Relaxed structures from a DFT study of an S vacancy near the interface of h-BN on monolayer MoS2

They can include metastable forms and reference structures, such as a clean host or a free molecule. Learned potentials proposed many of the starting structures, and made any amorphous part.

A reaction's end (B126H2Mo26N126S51), relaxed in r2SCAN+rVV10:
331
Lattice="11.4384 0 0 0 19.8119 0 0 0 16.3476" pbc="T T T"
S 10.007 1.202 1.384
S 6.926 1.947 1.447
S 1.642 0.423 1.452
S 3.853 2.724 1.488
S 0.759 3.5 1.452
S 9.146 4.257 1.453
S 6.046 5.019 1.498
S 2.967 5.779 1.514
S 11.331 6.545 1.521
S 8.252 7.303 1.524
S 5.168 8.064 1.532
S 2.091 8.829 1.539
S 10.45 9.59 1.542
S 7.37 10.346 1.542
S 4.289 11.111 1.544
S 1.21 11.878 1.545
S 9.57 12.635 1.539
S 6.489 13.395 1.538
S 3.408 14.162 1.54
S 0.331 14.926 1.528
S 8.69 15.682 1.512
S 5.607 16.45 1.521
S 2.53 17.207 1.517
S 10.906 17.979 1.459
S 7.795 18.749 1.457
S 4.722 19.49 1.5
Mo 8.302 0.719 2.955
Mo 5.178 1.453 3.041
Mo 2.063 2.207 3.014
Mo 10.435 2.923 2.952
Mo 7.39 3.716 3.014
Mo 9.137 17.503 3.024
Mo 11.288 19.793 2.958
Mo 4.288 4.494 3.053
Mo 1.2 5.249 3.059
Mo 9.574 6.007 3.063
Mo 6.493 6.78 3.073
Mo 3.409 7.544 3.085
Mo 0.331 8.31 3.091
Mo 8.69 9.069 3.094
Mo 5.609 9.835 3.096
Mo 2.53 10.604 3.099
Mo 10.889 11.368 3.098
Mo 7.81 12.129 3.095
Mo 4.73 12.894 3.097
Mo 1.647 13.664 3.095
Mo 10.01 14.429 3.082
Mo 6.932 15.191 3.079
Mo 3.85 15.952 3.085
Mo 0.765 16.725 3.065
Mo 6.054 18.245 3.057
Mo 2.954 18.995 3.055
S 1.56 0.47 4.569
S 7.009 1.943 4.561
S 3.833 2.707 4.589
S 0.705 3.408 4.566
S 9.152 4.144 4.568
S 6.067 4.972 4.597
S 2.964 5.742 4.621
S 11.327 6.51 4.629
S 8.253 7.267 4.633
S 5.173 8.041 4.639
S 2.094 8.814 4.647
S 10.45 9.581 4.649
S 7.372 10.342 4.649
S 9.57 12.651 4.646
S 6.496 13.413 4.645
S 3.408 14.176 4.648
S 0.322 14.957 4.637
S 8.7 15.737 4.614
S 5.623 16.478 4.631
S 2.518 17.235 4.628
S 10.863 18.072 4.572
S 7.868 18.811 4.567
S 4.723 19.512 4.611
S 4.292 11.11 4.653
S 1.209 11.882 4.652
H 10.142 1.265 5.7
H 9.767 0.652 5.883
N 3.842 1.116 7.95
B 4.115 2.532 7.949
N 5.478 3.003 7.946
N 4.66 5.362 7.941
B 4.932 6.777 7.937
N 6.295 7.248 7.94
N 3.842 7.72 7.939
B 6.567 8.663 7.941
B 4.115 9.136 7.939
N 5.477 9.608 7.934
B 4.932 0.172 7.968
B 2.48 0.645 7.975
N 6.294 0.644 7.981
N 1.391 1.589 8.016
B 6.567 2.06 7.984
N 7.929 2.531 8.04
B 1.664 3.005 8.017
N 3.025 3.476 7.972
B 8.202 3.947 8.033
B 5.75 4.418 7.953
B 3.297 4.891 7.97
N 7.113 4.889 7.984
B 0.847 5.363 8.044
N 2.208 5.834 8.004
B 7.385 6.305 7.98
N 8.746 6.776 8.018
B 2.48 7.248 7.98
B 0.03 7.72 8.023
N 1.391 8.192 7.995
B 9.018 8.191 7.994
N 10.379 8.663 8.004
N 7.929 9.135 7.959
B 1.664 9.607 7.968
N 3.026 10.079 7.953
B 10.651 10.078 7.972
N 0.575 10.55 7.963
B 8.2 10.551 7.962
B 5.749 11.023 7.969
N 9.562 11.022 7.96
B 3.299 11.495 7.978
N 7.111 11.495 7.977
B 0.848 11.966 7.963
N 4.661 11.967 7.999
N 2.21 12.438 7.984
B 9.834 12.438 7.963
B 7.383 12.91 8.006
N 11.196 12.91 7.956
B 4.933 13.382 8.037
N 8.744 13.382 7.988
B 2.482 13.853 8.007
N 6.294 13.853 8.047
B 0.03 14.325 7.966
N 3.843 14.324 8.049
N 1.393 14.796 7.986
B 9.016 14.797 7.992
B 6.565 15.268 8.046
N 10.378 15.268 7.967
B 4.115 15.739 8.044
N 7.927 15.74 8.021
B 1.665 16.211 7.987
N 3.026 16.682 8.014
B 10.651 16.683 7.975
N 0.575 17.155 7.968
B 8.199 17.154 8.013
B 5.748 17.625 8.021
N 9.561 17.627 8
B 3.298 18.097 7.99
N 7.11 18.098 8.015
B 0.847 18.57 7.99
N 4.659 18.569 7.994
N 2.208 19.041 7.972
B 9.834 19.041 8.049
B 7.383 19.513 8.024
N 11.196 19.514 8.042
N 8.744 0.173 8.078
B 0.03 1.118 8.072
B 9.018 1.59 8.096
N 10.38 2.062 8.131
B 10.652 3.476 8.094
N 0.575 3.948 8.06
N 9.563 4.419 8.071
B 9.835 5.834 8.053
N 11.196 6.305 8.061
N 5.476 16.211 8.055
N 4.117 2.526 11.247
B 3.027 3.47 11.248
N 5.751 4.413 11.248
N 3.3 4.885 11.245
B 4.661 5.357 11.246
B 2.211 5.829 11.249
N 4.934 6.772 11.249
N 4.934 0.168 11.253
B 8.747 0.168 11.274
N 2.483 0.639 11.256
B 6.296 0.64 11.259
N 0.032 1.111 11.273
B 3.845 1.111 11.251
B 1.394 1.583 11.261
N 9.019 1.583 11.276
N 6.568 2.055 11.258
B 10.381 2.055 11.272
B 7.929 2.527 11.265
N 1.666 2.998 11.254
B 5.479 2.998 11.25
N 10.653 3.47 11.265
B 0.577 3.942 11.257
N 8.202 3.942 11.259
B 9.564 4.414 11.261
B 7.112 4.885 11.253
N 0.849 5.357 11.252
N 9.836 5.829 11.255
N 7.385 6.3 11.252
B 11.198 6.301 11.254
B 8.747 6.772 11.254
N 2.483 7.244 11.25
B 6.296 7.244 11.252
N 0.032 7.716 11.255
B 3.845 7.715 11.251
B 1.393 8.187 11.254
N 9.019 8.187 11.256
N 6.568 8.659 11.255
B 10.381 8.659 11.257
N 4.117 9.13 11.255
B 7.93 9.13 11.257
N 1.666 9.602 11.257
B 5.479 9.602 11.256
B 3.028 10.074 11.257
N 10.653 10.074 11.259
B 0.577 10.546 11.259
N 8.202 10.546 11.259
N 5.751 11.017 11.259
B 9.564 11.017 11.26
N 3.3 11.489 11.259
B 7.113 11.489 11.259
N 0.849 11.961 11.26
B 4.662 11.961 11.258
B 2.21 12.432 11.259
N 9.836 12.432 11.26
N 7.385 12.904 11.259
B 11.198 12.904 11.26
N 4.934 13.376 11.257
B 8.747 13.376 11.259
N 2.483 13.847 11.258
B 6.296 13.847 11.257
N 0.032 14.319 11.26
B 3.845 14.319 11.256
B 1.393 14.791 11.258
N 9.019 14.791 11.26
N 6.568 15.263 11.256
B 10.381 15.262 11.261
N 4.117 15.734 11.254
B 7.93 15.734 11.259
N 1.666 16.206 11.258
B 5.479 16.206 11.254
B 3.027 16.678 11.255
N 10.653 16.678 11.265
B 0.577 17.149 11.264
N 8.202 17.15 11.263
N 5.751 17.621 11.255
B 9.564 17.621 11.269
N 3.3 18.093 11.254
B 7.113 18.093 11.262
N 0.849 18.564 11.267
B 4.662 18.565 11.253
B 2.211 19.036 11.259
N 9.836 19.036 11.277
N 7.385 19.508 11.267
B 11.198 19.508 11.273
B 10.655 3.467 14.439
N 0.578 3.939 14.433
N 9.566 4.41 14.432
B 0.85 5.354 14.445
B 9.838 5.825 14.446
N 11.199 6.297 14.439
N 5.48 16.202 14.442
B 4.935 0.163 14.52
N 8.748 0.165 14.526
B 2.484 0.636 14.525
N 6.297 0.635 14.525
B 0.033 1.109 14.507
N 3.846 1.108 14.532
N 1.395 1.581 14.505
B 9.021 1.58 14.498
B 6.57 2.051 14.524
N 10.383 2.053 14.471
B 4.118 2.523 14.529
N 7.932 2.523 14.498
B 1.667 2.996 14.478
N 5.48 2.995 14.535
N 3.028 3.467 14.504
B 8.205 3.938 14.477
B 5.753 4.41 14.531
B 3.3 4.882 14.509
N 7.115 4.881 14.508
N 4.662 5.353 14.54
N 2.211 5.825 14.482
B 7.388 6.296 14.519
N 8.749 6.767 14.486
B 2.483 7.24 14.521
B 0.033 7.711 14.488
N 1.394 8.183 14.518
B 9.021 8.182 14.52
N 10.382 8.654 14.515
B 3.302 11.486 14.546
N 7.114 11.486 14.546
N 4.664 11.958 14.525
N 2.213 12.429 14.54
B 7.386 12.902 14.515
B 4.936 13.373 14.483
N 8.748 13.373 14.532
B 2.486 13.844 14.51
N 6.297 13.844 14.47
N 3.847 14.315 14.466
N 1.396 14.787 14.526
B 9.019 14.788 14.524
B 6.569 15.259 14.461
N 10.382 15.259 14.549
B 4.119 15.73 14.458
N 7.93 15.731 14.488
B 1.668 16.202 14.519
N 3.03 16.673 14.483
B 10.654 16.674 14.55
N 0.579 17.145 14.549
B 8.202 17.145 14.507
B 5.752 17.616 14.472
N 9.564 17.618 14.544
B 3.301 18.088 14.501
N 7.113 18.089 14.492
B 0.851 18.561 14.544
N 4.663 18.56 14.491
N 2.212 19.032 14.53
B 9.837 19.033 14.541
B 7.386 19.504 14.516
N 11.2 19.505 14.547
B 4.935 6.768 14.559
N 6.298 7.239 14.563
N 3.845 7.711 14.565
B 6.57 8.655 14.572
B 4.118 9.127 14.576
N 7.932 9.126 14.559
B 1.667 9.598 14.552
N 5.48 9.599 14.584
N 3.029 10.07 14.568
B 10.654 10.069 14.551
N 0.578 10.541 14.561
B 8.203 10.542 14.56
B 5.753 11.015 14.553
N 9.565 11.014 14.564
B 0.851 11.957 14.561
B 9.837 12.429 14.559
N 11.2 12.901 14.566
B 0.034 14.316 14.551

A reaction's end (B126H2Mo26N126S51), relaxed in r2SCAN+rVV10:
331
Lattice="11.4384 0 0 0 19.8119 0 0 0 16.3476" pbc="T T T"
S 2.357 0.389 1.484
S 10.712 1.16 1.507
S 7.614 1.953 1.458
S 4.565 2.705 1.483
S 1.482 3.473 1.488
S 9.872 4.194 1.521
S 6.78 4.981 1.524
S 3.685 5.751 1.526
S 0.603 6.5 1.544
S 5.891 8.024 1.549
S 7.198 13.342 1.547
S 4.112 14.105 1.546
S 1.034 14.888 1.549
S 9.399 15.636 1.536
S 6.305 16.375 1.518
S 3.226 17.157 1.527
S 0.164 17.959 1.524
S 8.502 18.633 1.465
S 5.427 19.438 1.492
S 8.978 7.25 1.55
S 2.801 8.786 1.551
S 11.163 9.543 1.558
S 8.088 10.299 1.558
S 5.002 11.063 1.555
S 1.917 11.83 1.558
S 10.278 12.589 1.556
Mo 8.886 0.622 2.994
Mo 5.876 1.418 3.033
Mo 2.808 2.184 3.031
Mo 11.244 2.892 3.05
Mo 6.75 18.169 3.048
Mo 8.093 3.673 3.063
Mo 5.009 4.464 3.065
Mo 1.931 5.221 3.084
Mo 10.294 5.961 3.097
Mo 7.213 6.743 3.098
Mo 4.127 7.512 3.099
Mo 1.046 8.269 3.108
Mo 9.409 9.025 3.113
Mo 6.325 9.794 3.11
Mo 3.241 10.56 3.111
Mo 0.16 11.321 3.114
Mo 8.52 12.082 3.11
Mo 5.438 12.844 3.106
Mo 2.354 13.616 3.109
Mo 10.715 14.379 3.103
Mo 7.634 15.133 3.089
Mo 4.551 15.895 3.088
Mo 1.467 16.683 3.091
Mo 9.824 17.441 3.07
Mo 3.674 18.949 3.063
Mo 0.633 19.792 3.054
H 0.117 1.416 4.126
H 9.926 0.894 4.295
S 2.372 0.435 4.619
S 7.641 1.892 4.591
S 4.563 2.676 4.599
S 1.512 3.422 4.626
S 9.884 4.113 4.608
S 6.775 4.944 4.628
S 3.694 5.721 4.638
S 9.393 15.668 4.64
S 6.315 16.415 4.632
S 3.236 17.185 4.637
S 0.141 18.026 4.608
S 8.5 18.705 4.601
S 5.442 19.458 4.6
S 0.611 6.477 4.653
S 8.975 7.231 4.659
S 5.889 8.009 4.658
S 2.807 8.775 4.662
S 11.166 9.537 4.668
S 8.086 10.3 4.666
S 5.004 11.066 4.665
S 1.92 11.834 4.667
S 10.276 12.6 4.665
S 7.199 13.362 4.657
S 4.119 14.125 4.657
S 1.031 14.907 4.657
B 4.717 0.199 7.927
N 8.529 0.2 7.902
B 2.266 0.671 7.911
N 6.079 0.672 7.93
N 3.628 1.143 7.925
B 11.252 1.143 7.887
N 1.176 1.615 7.893
B 8.8 1.616 7.924
N 10.163 2.087 7.897
B 1.449 3.031 7.917
N 2.811 3.502 7.942
B 10.434 3.503 7.941
N 0.358 3.974 7.931
N 1.993 5.86 7.947
N 1.176 8.219 7.947
N 7.712 15.765 7.941
B 7.984 17.18 7.916
B 5.532 17.652 7.935
N 9.347 17.652 7.914
N 6.894 18.124 7.903
B 0.631 18.595 7.93
N 4.443 18.596 7.935
N 1.992 19.067 7.929
B 9.618 19.067 7.897
B 7.167 19.54 7.909
N 10.98 19.54 7.888
B 6.351 2.087 7.969
B 3.901 2.558 7.95
N 7.713 2.559 7.98
N 5.262 3.03 7.99
B 7.984 3.973 8.017
B 5.535 4.444 8.022
N 9.346 4.445 8.003
B 3.084 4.917 7.964
B 0.631 5.389 7.95
N 4.445 5.388 8.007
B 9.618 5.86 8.01
B 7.167 6.331 8.049
N 10.979 6.332 7.975
B 4.717 6.803 8.005
N 8.528 6.803 8.04
B 2.266 7.275 7.953
N 6.078 7.274 8.033
N 3.628 7.746 7.97
B 11.252 7.747 7.968
B 8.801 8.217 8.009
B 6.35 8.689 8.006
N 10.162 8.69 7.982
B 3.9 9.162 7.977
N 7.712 9.161 8.001
B 1.448 9.635 7.972
N 5.261 9.633 7.986
N 2.81 10.107 7.98
B 10.436 10.106 7.985
N 0.359 10.578 7.992
B 7.984 10.577 7.982
B 5.533 11.049 7.987
N 9.346 11.049 7.985
B 3.082 11.522 8.017
N 6.895 11.521 7.976
B 0.632 11.993 8.031
N 4.444 11.994 8.011
B 9.62 12.464 8
B 7.167 12.936 7.977
N 10.981 12.936 8.038
B 4.715 13.409 8.018
N 8.53 13.407 7.981
N 6.077 13.88 7.986
B 11.253 14.351 8.042
B 8.802 14.822 7.973
B 6.35 15.294 7.965
N 10.164 15.294 8.002
B 3.898 15.766 8.019
B 1.448 16.237 8.03
N 5.259 16.237 7.971
N 2.809 16.709 8.018
B 10.436 16.708 7.966
N 0.359 17.18 7.982
B 3.082 18.123 7.961
N 6.896 4.916 8.054
N 1.993 12.465 8.054
B 2.265 13.88 8.068
N 3.626 14.352 8.054
N 1.176 14.823 8.073
N 4.716 0.197 11.221
B 8.529 0.196 11.214
N 2.265 0.668 11.218
B 6.078 0.668 11.219
B 3.627 1.14 11.221
N 11.252 1.14 11.211
B 1.175 1.612 11.217
N 8.801 1.611 11.212
N 6.35 2.083 11.22
B 10.163 2.083 11.215
N 3.899 2.555 11.226
B 7.712 2.555 11.22
N 1.448 3.027 11.224
B 5.261 3.027 11.228
B 2.809 3.498 11.231
N 10.435 3.498 11.223
B 0.358 3.97 11.23
N 7.984 3.97 11.23
N 5.533 4.442 11.239
B 9.346 4.442 11.234
N 3.082 4.914 11.244
B 6.895 4.914 11.242
N 0.631 5.385 11.245
B 4.443 5.385 11.249
N 9.618 5.857 11.249
B 7.711 15.763 11.248
N 1.448 16.235 11.245
B 5.261 16.235 11.246
B 2.809 16.706 11.242
N 10.435 16.706 11.237
B 0.358 17.178 11.234
N 7.984 17.178 11.233
N 5.533 17.65 11.234
B 9.346 17.65 11.228
N 3.082 18.122 11.23
B 6.895 18.122 11.228
N 0.631 18.593 11.222
B 4.444 18.593 11.228
B 1.992 19.065 11.223
N 9.618 19.065 11.216
N 7.167 19.537 11.218
B 10.98 19.537 11.215
B 1.992 5.857 11.252
N 7.167 6.329 11.256
B 10.98 6.329 11.254
N 4.716 6.8 11.262
B 8.529 6.801 11.259
N 2.265 7.272 11.265
B 6.078 7.272 11.265
B 3.627 7.744 11.269
N 11.252 7.744 11.267
B 1.175 8.216 11.271
N 8.801 8.216 11.271
N 6.35 8.687 11.275
B 10.163 8.687 11.273
N 3.899 9.159 11.277
B 7.712 9.159 11.275
N 1.448 9.63 11.278
B 5.261 9.631 11.278
B 2.81 10.102 11.279
N 10.435 10.102 11.278
B 0.358 10.574 11.278
N 7.984 10.574 11.279
N 5.533 11.046 11.279
B 9.346 11.046 11.278
N 3.082 11.517 11.279
B 6.895 11.518 11.277
N 0.631 11.989 11.277
B 4.444 11.989 11.277
B 1.992 12.461 11.275
N 9.618 12.461 11.274
N 7.167 12.933 11.272
B 10.98 12.933 11.271
N 4.716 13.404 11.27
B 8.528 13.404 11.268
N 2.265 13.876 11.267
B 6.077 13.876 11.266
B 3.627 14.348 11.263
N 11.252 14.348 11.261
B 1.175 14.819 11.258
N 8.801 14.819 11.256
N 6.35 15.291 11.254
B 10.163 15.291 11.252
N 3.899 15.763 11.251
N 7.709 2.551 14.44
B 7.981 3.966 14.434
N 6.892 4.909 14.431
B 4.714 0.192 14.517
N 8.526 0.193 14.517
B 2.262 0.663 14.52
N 6.075 0.664 14.506
N 3.624 1.135 14.518
B 11.249 1.135 14.515
N 1.173 1.607 14.527
B 8.798 1.608 14.48
B 6.348 2.079 14.466
N 10.16 2.079 14.49
B 3.898 2.55 14.501
B 1.445 3.022 14.525
N 5.259 3.022 14.461
N 2.808 3.493 14.522
B 10.431 3.495 14.486
N 0.355 3.966 14.518
B 5.531 4.437 14.458
N 9.342 4.438 14.453
B 3.08 4.909 14.529
B 0.627 5.38 14.542
N 4.442 5.38 14.499
B 9.614 5.852 14.491
B 7.164 6.323 14.471
N 10.976 6.324 14.539
B 4.714 6.795 14.526
N 8.525 6.795 14.489
N 6.075 7.266 14.508
B 8.798 8.21 14.54
B 6.347 8.681 14.549
B 3.079 11.514 14.544
B 0.629 11.985 14.527
N 4.441 11.986 14.548
N 1.99 12.457 14.504
N 10.978 12.928 14.513
B 4.712 13.401 14.526
B 2.262 13.872 14.473
N 3.623 14.343 14.48
B 11.251 14.343 14.485
N 1.173 14.814 14.451
B 8.8 14.815 14.541
B 6.347 15.287 14.545
N 10.161 15.286 14.502
B 3.895 15.758 14.487
B 1.445 16.229 14.46
N 5.257 16.23 14.523
N 2.806 16.701 14.467
B 10.433 16.701 14.502
N 0.356 17.172 14.477
B 7.982 17.173 14.548
B 5.529 17.645 14.533
N 9.344 17.644 14.53
B 3.079 18.116 14.497
B 0.628 18.587 14.501
N 4.44 18.588 14.52
N 1.989 19.059 14.505
B 9.615 19.06 14.523
B 7.164 19.533 14.526
N 10.977 19.532 14.517
N 1.99 5.851 14.564
B 2.263 7.267 14.583
N 3.625 7.738 14.576
B 11.249 7.738 14.573
N 1.173 8.21 14.601
N 10.159 8.682 14.572
B 3.897 9.154 14.58
N 7.709 9.153 14.559
B 1.445 9.627 14.587
N 5.258 9.626 14.575
N 2.807 10.099 14.581
B 10.433 10.098 14.576
N 0.356 10.57 14.57
B 7.982 10.569 14.579
B 5.53 11.041 14.573
N 9.344 11.041 14.576
N 6.892 11.513 14.584
B 9.617 12.457 14.552
B 7.165 12.929 14.57
N 8.527 13.4 14.559
N 6.074 13.872 14.551
N 7.709 15.758 14.556
N 6.892 18.117 14.551

A reaction's end (B126H2Mo26N126S51), relaxed in r2SCAN+rVV10:
331
Lattice="11.4384 0 0 0 19.8119 0 0 0 16.3476" pbc="T T T"
S 10.011 1.12 1.384
S 6.929 1.865 1.447
S 1.645 0.341 1.452
S 3.856 2.641 1.488
S 0.761 3.416 1.453
S 9.149 4.173 1.454
S 6.048 4.936 1.498
S 2.969 5.696 1.514
S 11.334 6.462 1.521
S 8.255 7.22 1.525
S 5.17 7.982 1.533
S 2.095 8.746 1.54
S 10.453 9.507 1.542
S 7.373 10.263 1.543
S 4.292 11.028 1.545
S 1.213 11.794 1.546
S 9.573 12.552 1.54
S 6.491 13.312 1.538
S 3.411 14.078 1.54
S 0.334 14.842 1.528
S 8.692 15.599 1.512
S 5.61 16.366 1.521
S 2.533 17.123 1.517
S 10.909 17.896 1.459
S 7.799 18.666 1.456
S 4.724 19.407 1.5
Mo 8.305 0.636 2.954
Mo 5.181 1.37 3.041
Mo 2.065 2.124 3.014
Mo 10.438 2.839 2.953
Mo 7.393 3.633 3.014
Mo 9.14 17.42 3.024
Mo 11.291 19.71 2.958
Mo 4.291 4.41 3.053
Mo 1.202 5.166 3.059
Mo 9.577 5.924 3.063
Mo 6.496 6.697 3.074
Mo 3.412 7.461 3.085
Mo 0.334 8.227 3.092
Mo 8.693 8.986 3.094
Mo 5.612 9.753 3.096
Mo 2.533 10.521 3.1
Mo 10.892 11.285 3.099
Mo 7.813 12.046 3.096
Mo 4.732 12.811 3.098
Mo 1.65 13.581 3.096
Mo 10.012 14.346 3.082
Mo 6.935 15.107 3.079
Mo 3.853 15.869 3.085
Mo 0.767 16.642 3.065
Mo 6.057 18.162 3.056
Mo 2.957 18.912 3.055
S 1.563 0.387 4.568
S 7.012 1.86 4.561
S 3.836 2.624 4.589
S 0.708 3.325 4.567
S 9.155 4.061 4.568
S 6.069 4.888 4.597
S 2.967 5.659 4.622
S 11.329 6.426 4.629
S 8.256 7.184 4.634
S 5.176 7.958 4.64
S 2.097 8.731 4.648
S 9.573 12.568 4.646
S 6.499 13.329 4.645
S 3.411 14.093 4.648
S 0.324 14.874 4.638
S 8.702 15.653 4.613
S 5.625 16.395 4.63
S 2.52 17.152 4.627
S 10.865 17.99 4.572
S 7.872 18.728 4.567
S 4.726 19.429 4.61
S 10.453 9.499 4.65
S 7.374 10.26 4.65
S 4.295 11.027 4.653
S 1.212 11.799 4.653
H 10.206 1.192 5.687
H 9.728 0.663 5.888
B 4.116 2.557 7.947
N 5.479 3.028 7.944
N 4.661 5.386 7.943
B 4.933 6.802 7.941
N 6.296 7.273 7.948
N 3.843 7.745 7.944
B 6.568 8.688 7.947
B 4.116 9.16 7.94
N 5.478 9.632 7.932
B 4.933 0.197 7.972
B 2.481 0.67 7.975
N 6.295 0.669 7.982
N 3.843 1.141 7.951
N 1.392 1.614 8.009
B 6.568 2.085 7.982
N 7.93 2.557 8.034
B 1.665 3.029 8.008
N 3.026 3.501 7.966
B 8.203 3.972 8.03
B 5.751 4.443 7.953
B 3.298 4.916 7.968
N 7.114 4.915 7.986
B 0.848 5.388 8.042
N 2.209 5.859 8.004
B 7.386 6.33 7.987
N 8.747 6.801 8.028
B 2.481 7.274 7.984
B 0.03 7.745 8.032
N 1.392 8.217 8.003
B 9.019 8.216 8.006
N 10.38 8.688 8.017
N 7.93 9.16 7.967
B 1.665 9.632 7.973
N 3.026 10.104 7.951
B 10.652 10.103 7.981
N 0.575 10.575 7.969
B 8.201 10.575 7.964
B 5.75 11.048 7.962
N 9.563 11.047 7.963
B 3.3 11.52 7.972
N 7.112 11.52 7.969
B 0.848 11.991 7.963
N 4.661 11.992 7.988
N 2.211 12.463 7.98
B 9.835 12.463 7.96
B 7.384 12.935 7.996
N 11.197 12.934 7.954
B 4.933 13.407 8.027
N 8.745 13.407 7.98
B 2.483 13.878 8.004
N 6.295 13.878 8.037
B 0.031 14.35 7.964
N 3.844 14.349 8.044
N 1.394 14.821 7.987
B 9.017 14.822 7.987
B 6.566 15.293 8.042
N 10.379 15.293 7.966
B 4.116 15.764 8.046
N 7.928 15.765 8.018
B 1.666 16.236 7.991
N 3.027 16.707 8.021
B 10.652 16.708 7.976
N 0.576 17.179 7.972
B 8.2 17.179 8.013
B 5.749 17.65 8.027
N 9.562 17.652 8
B 3.299 18.122 7.998
N 7.111 18.123 8.018
B 0.848 18.595 7.994
N 4.66 18.593 8.002
N 2.21 19.066 7.976
B 9.836 19.066 8.047
B 7.383 19.538 8.024
N 11.197 19.539 8.042
N 8.745 0.198 8.072
B 0.031 1.143 8.065
B 9.019 1.615 8.088
N 10.381 2.087 8.118
B 10.653 3.501 8.084
N 0.576 3.973 8.051
N 9.564 4.444 8.066
B 9.836 5.859 8.057
N 11.197 6.331 8.065
N 5.477 16.236 8.057
B 3.844 1.137 11.25
N 4.116 2.552 11.247
B 5.478 3.024 11.25
B 3.027 3.496 11.249
N 5.75 4.439 11.249
N 3.299 4.911 11.247
B 4.661 5.383 11.248
N 4.933 0.194 11.25
B 8.746 0.194 11.273
N 2.482 0.665 11.255
B 6.295 0.666 11.257
N 0.031 1.137 11.273
B 1.393 1.609 11.261
N 9.018 1.609 11.275
N 6.567 2.081 11.257
B 10.38 2.081 11.272
B 7.929 2.553 11.264
N 1.665 3.024 11.255
N 10.652 3.496 11.265
B 0.576 3.968 11.258
N 8.201 3.968 11.26
B 9.563 4.44 11.261
B 7.112 4.911 11.254
N 0.848 5.383 11.253
B 2.21 5.855 11.25
N 9.835 5.855 11.257
N 7.384 6.326 11.254
B 11.197 6.326 11.255
N 4.933 6.798 11.251
B 8.746 6.798 11.256
N 2.482 7.27 11.253
B 6.295 7.27 11.254
N 0.031 7.742 11.257
B 3.844 7.741 11.253
B 1.393 8.213 11.256
N 9.018 8.213 11.258
N 6.567 8.685 11.257
B 10.38 8.685 11.259
N 4.116 9.156 11.258
B 7.929 9.156 11.259
N 1.665 9.628 11.259
B 5.478 9.628 11.259
B 3.027 10.1 11.259
N 10.653 10.1 11.261
B 0.576 10.572 11.26
N 8.201 10.572 11.261
N 5.75 11.043 11.26
B 9.563 11.043 11.261
N 3.299 11.515 11.26
B 7.112 11.515 11.26
N 0.848 11.987 11.26
B 4.661 11.987 11.259
B 2.21 12.458 11.259
N 9.836 12.458 11.26
N 7.385 12.93 11.259
B 11.197 12.93 11.26
N 4.933 13.402 11.257
B 8.746 13.402 11.259
N 2.482 13.873 11.257
B 6.295 13.873 11.256
N 0.031 14.345 11.258
B 3.844 14.345 11.255
B 1.393 14.817 11.257
N 9.018 14.817 11.258
N 6.567 15.289 11.254
B 10.38 15.288 11.259
N 4.116 15.76 11.252
B 7.929 15.76 11.257
N 1.665 16.232 11.256
B 5.478 16.232 11.252
B 3.027 16.704 11.253
N 10.652 16.704 11.263
B 0.576 17.175 11.261
N 8.201 17.175 11.261
N 5.75 17.647 11.252
B 9.563 17.647 11.267
N 3.299 18.119 11.251
B 7.112 18.119 11.259
N 0.848 18.59 11.265
B 4.661 18.591 11.251
B 2.21 19.062 11.257
N 9.836 19.062 11.275
N 7.384 19.534 11.264
B 11.197 19.534 11.272
B 10.653 3.494 14.449
N 0.576 3.965 14.444
N 9.564 4.436 14.437
B 0.848 5.38 14.449
B 9.836 5.851 14.444
N 11.197 6.323 14.437
N 5.478 16.228 14.437
B 4.933 0.189 14.51
N 8.746 0.191 14.527
B 2.482 0.662 14.523
N 6.295 0.661 14.518
B 0.031 1.135 14.515
N 3.844 1.133 14.529
N 1.393 1.607 14.514
B 9.019 1.606 14.505
B 6.568 2.077 14.523
N 10.381 2.079 14.484
B 4.116 2.549 14.531
N 7.93 2.549 14.502
B 1.665 3.022 14.489
N 5.478 3.021 14.537
N 3.026 3.493 14.512
B 8.203 3.965 14.48
B 5.751 4.436 14.532
B 3.298 4.908 14.514
N 7.113 4.907 14.507
N 4.661 5.379 14.541
N 2.209 5.851 14.485
B 7.386 6.322 14.514
N 8.747 6.794 14.479
B 2.481 7.266 14.52
B 0.03 7.737 14.481
N 1.392 8.209 14.513
B 9.019 8.208 14.512
N 10.38 8.68 14.505
B 10.652 10.095 14.546
N 4.662 11.984 14.539
N 2.211 12.455 14.545
B 7.384 12.928 14.526
B 4.934 13.399 14.493
N 8.745 13.399 14.54
B 2.484 13.87 14.512
N 6.295 13.871 14.48
B 0.032 14.342 14.55
N 3.845 14.341 14.47
N 1.394 14.813 14.523
B 9.018 14.814 14.527
B 6.567 15.285 14.463
N 10.38 15.285 14.547
B 4.117 15.756 14.454
N 7.928 15.757 14.488
B 1.666 16.228 14.511
N 3.027 16.699 14.472
B 10.652 16.7 14.544
N 0.577 17.171 14.539
B 8.2 17.172 14.502
B 5.75 17.642 14.461
N 9.562 17.644 14.539
B 3.3 18.114 14.488
N 7.111 18.115 14.483
B 0.849 18.587 14.537
N 4.661 18.586 14.477
N 2.211 19.058 14.521
B 9.835 19.059 14.54
B 7.384 19.53 14.51
N 11.197 19.531 14.548
B 4.933 6.794 14.558
N 6.296 7.265 14.559
N 3.843 7.737 14.565
B 6.568 8.681 14.571
B 4.116 9.153 14.579
N 7.93 9.152 14.555
B 1.665 9.624 14.55
N 5.478 9.625 14.589
N 3.027 10.096 14.573
N 0.575 10.567 14.559
B 8.201 10.568 14.562
B 5.75 11.041 14.563
N 9.563 11.039 14.564
B 3.3 11.512 14.554
N 7.112 11.512 14.557
B 0.849 11.983 14.562
B 9.835 12.455 14.562
N 11.197 12.927 14.567
